Relaxed structures from a DFT study of interstitial H near the interface of amorphous HfO2 on amorphous InGa3Zn2O8

They can include metastable forms and reference structures, such as a clean host or a free molecule. Learned potentials proposed many of the starting structures, and made any amorphous part.

A periodic cell (Ga30HHf40In10O160Zn20, net moment 1 μB), relaxed in r2SCAN:
261
Lattice="11 0 0 0 11 0 0 0 25.96" pbc="T T T"
O 6.307 8.378 0.007
Ga 0.884 4.83 0.201
O 0.637 1.311 0.364
Ga 1.828 9.333 0.552
O 4.528 5.73 0.736
O 4.293 10.976 0.656
O 0.57 8.014 0.811
O 3.47 8.446 0.908
Zn 4.775 1.878 0.982
O 10.287 5.815 0.956
In 9.731 2.431 1.083
O 7.703 9.947 1.337
Zn 7.287 0.844 1.722
O 1.847 5.49 1.69
O 7.19 5.856 1.713
Zn 7.092 7.957 1.788
In 9.794 9.808 1.832
O 1.044 10.347 1.93
Ga 1.406 1.284 2.116
O 6.225 2.611 2.141
Zn 5.721 4.564 2.084
Ga 4.513 9.764 2.089
O 3.163 2.014 2.171
Ga 0.52 6.759 2.276
O 9.052 7.769 2.334
O 0.592 3.022 2.372
O 9.346 0.857 2.467
Ga 8.905 5.599 2.534
In 3.479 6.756 2.461
O 8.9 3.713 2.553
Zn 2.644 3.826 2.699
O 5.241 8.07 2.859
O 5.776 0.051 2.982
O 1.719 7.849 3.159
O 4.249 4.89 3.376
O 3.353 10.158 3.473
Zn 7.558 2.86 3.63
O 10.599 5.786 3.566
Zn 4.059 1.004 3.702
Ga 1.513 9.66 3.726
Ga 0.171 4.056 3.881
O 10.309 9.64 3.984
O 1.181 0.756 4.052
O 8.18 6.043 4.293
In 10.092 0.797 4.499
In 9.065 7.944 4.489
Ga 6.754 10.652 4.469
O 1.905 4.248 4.562
Ga 5.458 7.881 4.71
O 7.11 8.886 4.689
O 8.027 0.98 4.93
O 3.473 6.888 4.871
O 10.236 2.964 5.029
O 6.607 3.555 5.102
Ga 3.469 5.039 5.159
O 3.693 1.977 5.26
Ga 7.217 5.186 5.559
O 1.623 9.327 5.584
O 5.9 6.438 5.72
O 5.874 0.253 5.968
In 1.904 1.268 6.007
Ga 2.754 8.024 6.106
Zn 5.07 2.896 6.179
O 4.569 8.699 6.322
O 10.822 0.341 6.542
O 9.736 7.908 6.454
Zn 0.014 9.329 6.667
Ga 7.473 1.119 6.764
Ga 10.429 3.405 6.801
O 4.082 4.531 6.833
Ga 4.732 10.389 7.092
O 1.052 2.673 7.303
O 7.931 5.187 7.285
O 10.521 5.156 7.28
O 3.027 0.034 7.383
Zn 5.642 7.241 7.41
O 6.323 2.323 7.578
O 9.091 2.316 7.584
Ga 9.107 6.623 7.617
O 2.014 7.45 7.687
O 8.327 10.763 7.779
Ga 9.952 0.62 8.218
O 7.398 7.654 8.218
Zn 0.907 5.9 8.263
O 0.367 9.863 8.648
O 5.782 10.401 8.584
In 7.685 3.609 8.707
Ga 4.198 4.68 8.764
Ga 7.437 9.427 8.838
O 4.529 6.676 8.879
Ga 2.183 10.371 8.891
Zn 1.739 2.689 9.018
O 3.753 2.882 9.116
Zn 5.5 1.504 9.161
O 10.184 6.92 9.204
Ga 2.829 7.414 9.419
O 3.448 9.197 9.543
O 5.989 4.635 9.56
O 2.347 5.491 9.572
O 1.943 0.807 9.968
Ga 10.697 8.726 10.007
O 9.935 1.022 10.055
O 7.174 2.057 10.114
O 8.92 9.366 10.124
In 6.33 6.642 10.164
O 8.823 4.175 10.486
O 6.4 8.83 10.468
O 1.324 7.88 10.572
O 4.832 0.699 10.745
Ga 9.54 5.882 10.676
Ga 4.845 9.882 10.665
O 1.119 3.185 10.758
Ga 8.316 0.916 10.992
In 3.356 2.058 11.14
Zn 0.524 0.5 11.194
O 8.145 6.889 11.177
Ga 1.836 4.87 11.392
Zn 7.254 3.456 11.648
O 3.524 4.082 11.654
O 10.969 5.364 11.671
Ga 7.921 8.823 11.679
O 0.071 9.644 11.83
O 5.164 6.638 11.886
In 10.322 3.124 12.05
O 7.629 10.697 12.185
O 4.46 9.352 12.371
O 8.425 2.063 12.503
Ga 4.782 5.022 12.532
Ga 1.132 8.087 12.471
O 2.078 6.375 12.779
O 2.922 1.063 12.898
O 0.109 1.306 12.925
O 6.084 3.856 13.053
Zn 5.673 8.061 13.173
O 1.254 3.794 13.336
O 10.578 7.468 13.392
O 7.574 8.272 13.377
Zn 10.351 10.435 13.45
Zn 3.414 10.277 13.582
O 9.63 4.248 13.74
Hf 0.187 5.561 13.841
O 2.112 8.659 14.029
Hf 7.414 0.837 14.061
Hf 1.775 2.088 14.128
O 4.233 5.272 14.319
Zn 8.968 7.596 14.52
Hf 3.14 6.94 14.663
O 8.855 10.69 14.709
O 5.728 1.874 14.885
O 4.904 7.915 14.944
O 0.299 10.515 15.128
Hf 5.352 3.828 15.165
O 6.151 10.483 15.231
O 8.543 2.142 15.301
O 1.607 5.727 15.31
O 3.069 10.809 15.417
O 3.187 2.848 15.467
O 7.066 4.922 15.6
O 10.002 5.946 15.587
Hf 8.923 4.151 15.7
O 0.679 1.927 15.816
Hf 9.964 0.824 16.083
O 8.005 7.877 16.156
Hf 1.552 9.424 16.158
Hf 4.726 0.621 16.257
Hf 6.177 8.746 16.368
O 2.701 7.667 16.585
O 10.962 8.078 16.777
O 10.958 4.039 16.945
Hf 0.617 6.155 17.03
Hf 1.89 2.981 17.169
O 5.305 3.959 17.166
O 4.746 9.78 17.507
O 9.942 10.386 17.537
O 5.47 7.165 17.559
O 6.052 1.167 17.698
O 8.434 4.284 17.674
Hf 6.794 5.554 17.825
Hf 9.092 8.476 17.802
O 3.517 1.779 17.856
O 9.568 1.84 17.863
O 2.066 10.126 17.898
O 2.148 4.835 17.986
O 7.348 9.583 18.017
Hf 3.68 8.079 18.427
O 1.062 1.804 18.642
O 8.196 6.807 18.702
Hf 5.279 2.782 18.849
Hf 10.076 3.642 18.832
O 10.744 5.748 18.869
O 1.686 7.535 19.019
Hf 10.139 0.456 19.245
Hf 2.676 0.486 19.333
Hf 6.54 10.996 19.328
O 6.108 4.705 19.485
O 3.836 6.392 19.644
O 10.126 8.4 19.581
H 5.585 8.312 19.719
O 6.969 2.075 19.845
Hf 1.79 5.631 19.904
O 4.668 0.91 20
O 3.318 9.444 20.051
O 8.862 4.5 20.215
O 0.793 10.764 20.204
O 8.447 10.805 20.163
O 0.732 3.921 20.314
O 4.173 3.411 20.444
Hf 9.457 6.462 20.431
O 9.864 2.098 20.464
Hf 0.947 8.752 20.528
O 6.207 9.783 21.015
O 2.376 1.593 21.149
Hf 4.744 5.298 21.182
Hf 7.657 3.272 21.302
O 0.41 6.762 21.27
O 8.078 7.67 21.333
Hf 0.573 2.32 21.516
O 2.669 5.573 21.738
Hf 4.383 9.025 21.847
Hf 8.189 9.606 21.856
Hf 4.217 1.993 22.023
O 6.641 4.885 22.011
O 5.312 7.164 22.016
O 10.317 9.447 21.974
O 2.312 8.411 22.119
O 9.137 5.659 22.441
O 6.235 2.129 22.51
O 4.22 10.939 22.515
O 4.245 3.959 22.91
Hf 7.262 6.652 22.947
O 8.706 2.806 22.969
O 0.478 3.479 23.131
Hf 1.648 6.736 23.071
O 0.453 0.93 23.227
O 7.277 8.678 23.525
O 8.723 10.751 23.524
Hf 10.723 10.146 23.782
Hf 9.654 4.383 23.901
O 3.184 1.694 24.029
O 0.358 8.181 23.976
O 4.3 8.9 24.002
Hf 7.111 2.18 24.405
O 3.125 6.346 24.399
O 0.335 5.771 24.518
O 5.819 5.949 24.476
Hf 3.938 10.836 24.551
O 6.08 0.283 24.674
Hf 1.278 2.176 24.657
O 8.527 6.487 24.716
Hf 4.155 4.47 24.794
O 1.923 10.261 24.942
O 8.049 3.884 25.111
Hf 7.523 9.956 25.168
O 5.433 2.985 25.401
Hf 10.214 7.337 25.401
Hf 4.657 7.443 25.356
O 10.691 3.482 25.532
O 2.347 3.81 25.481
O 9.634 9.393 25.536
Zn 7.217 5.456 25.819
O 8.207 1.237 25.888

A periodic cell (Ga30HHf40In10O160Zn20, net moment 1 μB), relaxed in r2SCAN:
261
Lattice="11 0 0 0 11 0 0 0 25.96" pbc="T T T"
Ga 0.892 4.819 0.218
O 0.649 1.303 0.352
Ga 1.838 9.326 0.548
O 4.295 10.972 0.64
O 4.538 5.717 0.709
O 0.623 7.967 0.768
O 10.294 5.799 0.945
O 3.485 8.445 0.897
Zn 4.783 1.869 1.005
In 9.73 2.432 1.091
O 7.705 9.942 1.324
Zn 7.297 0.841 1.733
O 1.861 5.484 1.692
O 7.192 5.863 1.721
Zn 7.103 7.961 1.801
In 9.794 9.815 1.841
O 1.034 10.335 1.91
Ga 1.406 1.28 2.116
O 6.244 2.602 2.131
Zn 5.752 4.553 2.131
Ga 4.518 9.766 2.091
O 3.163 2.01 2.165
Ga 0.524 6.755 2.272
O 9.081 7.769 2.313
O 0.588 3.025 2.355
O 9.338 0.858 2.462
O 8.887 3.71 2.547
Ga 8.907 5.591 2.546
In 3.481 6.758 2.477
Zn 2.663 3.819 2.706
O 5.246 8.069 2.846
O 5.772 0.047 2.977
O 1.714 7.856 3.146
O 4.26 4.896 3.372
O 3.341 10.157 3.455
O 10.605 5.778 3.558
Zn 4.05 0.994 3.711
Zn 7.579 2.825 3.653
Ga 1.5 9.663 3.726
Ga 0.185 4.05 3.881
O 1.182 0.757 4.035
O 10.32 9.644 3.979
O 8.184 6.051 4.29
In 10.095 0.798 4.509
In 9.079 7.949 4.49
Ga 6.755 10.659 4.471
O 1.918 4.244 4.552
Ga 5.47 7.892 4.706
O 7.121 8.89 4.663
O 8.022 1.001 4.922
O 3.463 6.888 4.864
O 10.232 2.968 5.023
O 6.591 3.569 5.08
Ga 3.478 5.041 5.166
O 3.695 1.974 5.26
Ga 7.214 5.19 5.555
O 1.625 9.335 5.583
O 5.896 6.444 5.713
O 5.887 0.245 5.981
In 1.905 1.266 6.013
Ga 2.756 8.03 6.104
Zn 5.074 2.896 6.175
O 4.572 8.701 6.319
O 10.825 0.35 6.546
O 9.732 7.923 6.461
Zn 0.019 9.338 6.677
Ga 7.481 1.124 6.771
Ga 10.429 3.41 6.798
O 4.09 4.532 6.84
Ga 4.733 10.388 7.1
O 1.061 2.698 7.294
O 7.908 5.197 7.291
O 10.507 5.17 7.262
O 3.031 0.038 7.399
Zn 5.641 7.244 7.408
O 6.321 2.327 7.581
O 9.094 2.322 7.591
Ga 9.103 6.625 7.609
O 2.013 7.463 7.69
O 8.329 10.771 7.802
Ga 9.958 0.629 8.232
Zn 0.908 5.905 8.232
O 7.39 7.657 8.24
O 5.772 10.395 8.607
In 7.683 3.612 8.706
O 0.362 9.882 8.664
Ga 4.202 4.676 8.767
O 4.532 6.668 8.886
Ga 7.44 9.433 8.855
Ga 2.185 10.378 8.905
Zn 1.729 2.686 9.019
O 3.75 2.879 9.123
Zn 5.5 1.483 9.156
O 10.174 6.926 9.203
Ga 2.827 7.416 9.42
O 5.987 4.617 9.62
O 2.334 5.499 9.566
O 3.443 9.198 9.571
O 1.953 0.815 9.994
Ga 10.692 8.725 10.001
O 9.929 1.04 10.084
O 7.176 2.039 10.108
In 6.339 6.648 10.159
O 8.922 9.374 10.157
O 8.811 4.175 10.512
O 6.406 8.832 10.498
O 1.315 7.89 10.579
O 1.069 3.199 10.745
Ga 9.526 5.891 10.663
Ga 4.85 9.881 10.672
O 4.856 0.7 10.777
Ga 8.304 0.896 10.998
In 3.376 2.061 11.132
Zn 0.516 0.517 11.203
O 8.141 6.89 11.214
Ga 1.803 4.878 11.356
Zn 7.185 3.43 11.617
O 3.479 4.088 11.658
O 10.96 5.404 11.671
Ga 7.923 8.806 11.706
O 5.178 6.641 11.897
O 0.089 9.669 11.858
In 10.27 3.137 12.007
O 7.636 10.684 12.219
O 4.468 9.358 12.392
O 8.38 2.061 12.517
Ga 4.762 5.022 12.499
Ga 1.133 8.111 12.469
O 2.071 6.403 12.786
O 2.917 1.099 12.912
O 0.084 1.337 12.946
O 5.998 3.783 13.041
Zn 5.668 8.056 13.187
O 1.226 3.823 13.324
O 10.589 7.503 13.425
O 7.57 8.275 13.424
Zn 10.356 10.441 13.465
Zn 3.411 10.317 13.558
O 9.592 4.28 13.714
Hf 0.175 5.578 13.821
Hf 7.42 0.829 14.048
O 2.122 8.682 14.045
Hf 1.734 2.124 14.098
O 4.21 5.268 14.29
Zn 8.976 7.601 14.535
Hf 3.13 6.93 14.641
O 8.866 10.707 14.735
O 5.705 1.805 14.876
O 4.916 7.874 14.973
Hf 5.236 3.745 15.106
O 0.3 10.54 15.156
O 8.541 2.163 15.303
O 1.599 5.726 15.296
O 6.192 10.429 15.259
O 3.089 10.813 15.418
O 3.163 2.904 15.456
Hf 8.863 4.182 15.64
O 6.975 4.865 15.559
O 10.004 5.939 15.584
O 0.682 1.95 15.817
Hf 9.966 0.867 16.08
Hf 1.592 9.44 16.113
O 8.044 7.8 16.225
Hf 4.773 0.532 16.276
Hf 6.212 8.691 16.37
O 2.679 7.643 16.58
O 10.975 8.099 16.757
O 10.969 4.045 16.962
Hf 0.621 6.152 17.014
O 5.26 3.913 17.142
Hf 1.889 2.98 17.171
O 4.782 9.731 17.497
O 9.945 10.418 17.55
O 8.427 4.422 17.637
O 5.469 7.152 17.605
O 6.063 1.142 17.713
Hf 6.64 5.439 17.706
Hf 9.187 8.54 17.776
O 3.511 1.758 17.852
O 9.541 1.874 17.868
O 2.143 10.065 17.892
O 2.142 4.85 17.985
O 7.376 9.546 18.044
Hf 3.637 8.085 18.396
O 1.055 1.758 18.627
Hf 10.043 3.684 18.81
O 10.663 5.796 18.837
O 7.997 6.863 18.826
Hf 5.258 2.739 18.867
O 1.659 7.538 19.029
Hf 2.691 0.46 19.33
Hf 10.163 0.51 19.256
H 7.382 7.418 19.331
O 6.061 4.671 19.437
Hf 6.569 10.977 19.35
O 3.833 6.415 19.643
O 10.088 8.353 19.582
O 6.973 2.063 19.851
Hf 1.804 5.646 19.9
O 4.673 0.902 20
O 3.425 9.415 20.029
O 8.824 4.506 20.203
O 0.807 10.724 20.168
O 8.479 10.81 20.172
O 0.702 3.946 20.265
O 4.153 3.398 20.448
O 9.862 2.123 20.484
Hf 9.502 6.412 20.516
Hf 0.915 8.739 20.557
O 6.23 9.739 20.987
O 2.366 1.589 21.136
Hf 4.743 5.284 21.176
Hf 7.667 3.24 21.322
O 0.418 6.735 21.283
O 8.085 7.639 21.318
Hf 0.583 2.361 21.522
O 2.67 5.558 21.729
Hf 4.41 9.019 21.855
Hf 8.198 9.59 21.855
Hf 4.21 1.99 22.04
O 6.651 4.876 21.978
O 5.33 7.154 21.985
O 10.333 9.421 21.962
O 2.315 8.4 22.093
O 9.155 5.64 22.446
O 6.237 2.124 22.505
O 4.232 10.933 22.508
O 4.258 3.963 22.91
O 8.706 2.81 22.996
Hf 7.257 6.632 22.957
O 0.486 3.499 23.127
Hf 1.667 6.724 23.092
O 0.447 0.936 23.208
O 7.301 8.654 23.514
O 8.742 10.73 23.504
Hf 10.743 10.137 23.783
O 3.184 1.684 24.011
Hf 9.643 4.387 23.953
O 0.36 8.165 23.957
O 4.309 8.889 24
Hf 7.105 2.165 24.421
O 3.148 6.345 24.386
O 0.346 5.763 24.519
O 5.838 5.941 24.458
Hf 3.939 10.824 24.551
O 6.085 0.262 24.65
Hf 1.28 2.17 24.654
O 8.55 6.43 24.706
Hf 4.165 4.464 24.811
O 1.917 10.247 24.922
O 8.046 3.861 25.153
Hf 7.538 9.956 25.17
O 5.427 2.962 25.39
Hf 10.225 7.331 25.407
Hf 4.674 7.437 25.374
O 10.699 3.468 25.529
O 2.35 3.805 25.468
O 9.653 9.383 25.522
Zn 7.211 5.447 25.837
O 8.213 1.201 25.864
O 6.339 8.358 25.947

A periodic cell (Ga30HHf40In10O160Zn20, charge -1), relaxed in r2SCAN:
261
Lattice="11 0 0 0 11 0 0 0 25.96" pbc="T T T"
Ga 0.896 4.809 0.221
O 0.663 1.298 0.338
Ga 1.849 9.319 0.541
O 4.3 10.968 0.625
O 4.543 5.71 0.685
O 0.654 7.94 0.74
O 10.302 5.788 0.935
O 3.499 8.443 0.882
Zn 4.796 1.864 1.007
In 9.734 2.432 1.088
O 7.711 9.938 1.312
Zn 7.309 0.837 1.737
O 1.872 5.479 1.685
O 7.196 5.861 1.715
Zn 7.111 7.96 1.801
In 9.801 9.816 1.841
O 1.038 10.326 1.892
Ga 1.412 1.276 2.11
O 6.262 2.593 2.119
Ga 4.527 9.763 2.084
O 3.17 2.007 2.152
Zn 5.782 4.538 2.167
O 0.592 3.026 2.337
Ga 0.534 6.751 2.264
O 9.098 7.764 2.291
O 9.343 0.857 2.454
O 8.888 3.71 2.537
Ga 8.914 5.589 2.543
In 3.49 6.755 2.478
Zn 2.679 3.814 2.703
O 5.255 8.065 2.834
O 5.775 0.042 2.968
O 1.721 7.857 3.13
O 4.27 4.896 3.363
O 3.342 10.154 3.439
O 10.614 5.774 3.548
Zn 4.054 0.987 3.707
Zn 7.605 2.8 3.662
Ga 1.502 9.662 3.721
Ga 0.195 4.045 3.875
O 1.191 0.756 4.019
O 10.336 9.64 3.969
O 8.189 6.056 4.279
In 10.104 0.794 4.513
O 1.929 4.239 4.539
In 9.092 7.949 4.487
Ga 6.763 10.661 4.465
O 7.134 8.89 4.644
Ga 5.482 7.897 4.7
O 8.025 1.012 4.912
O 3.461 6.882 4.857
O 10.233 2.971 5.014
O 6.582 3.581 5.048
O 3.706 1.976 5.249
Ga 3.486 5.037 5.166
Ga 7.219 5.191 5.545
O 1.632 9.332 5.579
O 5.901 6.445 5.705
O 5.902 0.235 5.985
In 1.916 1.268 6.012
Ga 2.764 8.027 6.104
Zn 5.087 2.897 6.166
O 4.58 8.698 6.316
O 10.839 0.354 6.547
O 9.738 7.929 6.461
Zn 0.028 9.342 6.68
Ga 7.493 1.121 6.772
Ga 10.437 3.413 6.793
O 4.099 4.528 6.841
Ga 4.742 10.384 7.103
O 10.511 5.178 7.246
O 1.08 2.721 7.283
O 7.905 5.198 7.284
O 3.042 0.039 7.403
Zn 5.65 7.241 7.405
O 6.33 2.329 7.575
O 9.108 2.323 7.594
Ga 9.11 6.623 7.603
O 2.022 7.463 7.694
O 8.34 10.772 7.811
Ga 9.971 0.633 8.241
Zn 0.92 5.899 8.217
O 7.396 7.656 8.247
O 5.777 10.393 8.617
In 7.691 3.613 8.7
O 0.367 9.883 8.669
Ga 4.211 4.668 8.767
O 4.544 6.659 8.888
Ga 7.449 9.432 8.861
Ga 2.192 10.374 8.904
Zn 1.731 2.674 9.015
O 3.757 2.869 9.127
Zn 5.502 1.479 9.152
O 10.181 6.922 9.202
Ga 2.837 7.412 9.423
O 5.995 4.602 9.649
O 2.34 5.494 9.565
O 3.45 9.195 9.579
O 1.962 0.808 10.003
Ga 10.698 8.714 9.995
O 9.931 1.047 10.103
O 7.181 2.031 10.101
In 6.351 6.643 10.158
O 8.931 9.373 10.17
O 8.818 4.167 10.52
O 6.414 8.827 10.509
O 1.322 7.886 10.585
O 1.068 3.192 10.744
Ga 9.532 5.887 10.657
Ga 4.859 9.88 10.671
O 4.877 0.7 10.793
Ga 8.298 0.885 11
In 3.385 2.053 11.131
Zn 0.519 0.51 11.205
O 8.151 6.884 11.227
Ga 1.803 4.87 11.344
Zn 7.162 3.424 11.595
O 3.475 4.08 11.668
O 10.969 5.407 11.672
Ga 7.932 8.796 11.713
O 5.186 6.637 11.9
O 0.101 9.669 11.873
In 10.258 3.127 11.987
O 7.641 10.674 12.232
O 4.47 9.355 12.394
O 8.359 2.057 12.523
Ga 4.764 5.018 12.493
Ga 1.138 8.11 12.471
O 2.078 6.405 12.795
O 2.919 1.098 12.917
O 0.079 1.339 12.956
O 5.993 3.775 13.046
Zn 5.67 8.055 13.183
O 1.234 3.825 13.327
O 10.6 7.501 13.439
O 7.571 8.27 13.436
Zn 10.353 10.438 13.466
Zn 3.412 10.316 13.554
O 9.598 4.273 13.711
Hf 0.181 5.572 13.816
Hf 7.424 0.829 14.042
Hf 1.728 2.123 14.091
O 2.128 8.681 14.055
O 4.213 5.264 14.291
Zn 8.981 7.594 14.534
Hf 3.132 6.923 14.638
O 8.867 10.706 14.741
O 5.707 1.796 14.877
O 4.92 7.867 14.975
Hf 5.235 3.738 15.099
O 0.3 10.534 15.161
O 8.546 2.163 15.307
O 1.604 5.718 15.297
O 6.193 10.42 15.261
O 3.094 10.806 15.422
O 3.167 2.901 15.457
Hf 8.863 4.18 15.629
O 6.976 4.862 15.555
O 10.011 5.931 15.586
O 0.688 1.944 15.819
Hf 9.97 0.865 16.079
Hf 1.598 9.435 16.107
O 8.049 7.789 16.227
Hf 4.779 0.523 16.273
Hf 6.217 8.682 16.363
O 2.68 7.633 16.582
O 10.979 8.094 16.757
O 10.98 4.037 16.963
Hf 0.628 6.148 17.01
O 5.268 3.904 17.139
Hf 1.897 2.974 17.167
O 4.789 9.72 17.498
O 9.947 10.413 17.55
O 8.433 4.416 17.63
O 5.473 7.144 17.604
O 6.069 1.134 17.711
Hf 6.645 5.432 17.7
Hf 9.191 8.534 17.775
O 3.517 1.753 17.852
O 9.545 1.868 17.869
O 2.151 10.056 17.891
O 2.151 4.844 17.982
O 7.381 9.54 18.042
Hf 3.642 8.079 18.392
O 1.06 1.746 18.623
Hf 10.048 3.678 18.803
O 10.669 5.791 18.832
O 8.003 6.855 18.823
Hf 5.265 2.732 18.863
O 1.664 7.532 19.027
Hf 2.698 0.452 19.327
Hf 10.172 0.504 19.253
H 7.39 7.406 19.335
Hf 6.576 10.971 19.348
O 6.066 4.664 19.433
O 3.838 6.409 19.641
O 10.094 8.347 19.579
O 6.982 2.057 19.844
Hf 1.81 5.639 19.895
O 4.681 0.894 19.995
O 3.429 9.408 20.026
O 8.829 4.499 20.195
O 0.816 10.717 20.166
O 8.486 10.805 20.168
O 0.708 3.938 20.255
O 4.16 3.391 20.444
O 9.867 2.116 20.482
Hf 9.508 6.404 20.511
Hf 0.923 8.732 20.555
O 6.238 9.733 20.984
O 2.373 1.586 21.129
Hf 4.748 5.276 21.177
Hf 7.674 3.234 21.318
O 0.424 6.727 21.276
O 8.091 7.631 21.308
Hf 0.588 2.354 21.518
O 2.673 5.547 21.723
Hf 4.416 9.012 21.853
Hf 8.21 9.582 21.851
Hf 4.216 1.986 22.039
O 6.659 4.869 21.971
O 5.338 7.147 21.976
O 10.343 9.413 21.955
O 2.322 8.39 22.088
O 9.162 5.632 22.436
O 6.244 2.116 22.493
O 4.234 10.927 22.498
O 4.267 3.959 22.906
O 8.71 2.808 22.992
Hf 7.266 6.624 22.954
O 0.491 3.497 23.116
Hf 1.67 6.712 23.091
O 0.453 0.931 23.198
O 7.319 8.644 23.507
O 8.754 10.723 23.493
Hf 10.756 10.128 23.78
O 0.36 8.153 23.944
O 3.189 1.676 24
Hf 9.645 4.386 23.955
O 4.319 8.883 23.99
Hf 7.11 2.156 24.416
O 5.851 5.936 24.445
O 3.16 6.344 24.369
O 0.351 5.754 24.511
Hf 3.943 10.816 24.545
O 6.09 0.251 24.63
Hf 1.286 2.168 24.646
O 8.561 6.406 24.697
Hf 4.174 4.461 24.816
O 1.919 10.233 24.905
O 8.051 3.849 25.154
Hf 7.548 9.955 25.166
O 5.432 2.951 25.375
Hf 10.23 7.325 25.406
Hf 4.685 7.431 25.373
O 10.705 3.458 25.518
O 2.355 3.802 25.455
O 9.664 9.374 25.509
O 8.219 1.183 25.843
Zn 7.211 5.434 25.836
O 6.353 8.35 25.932
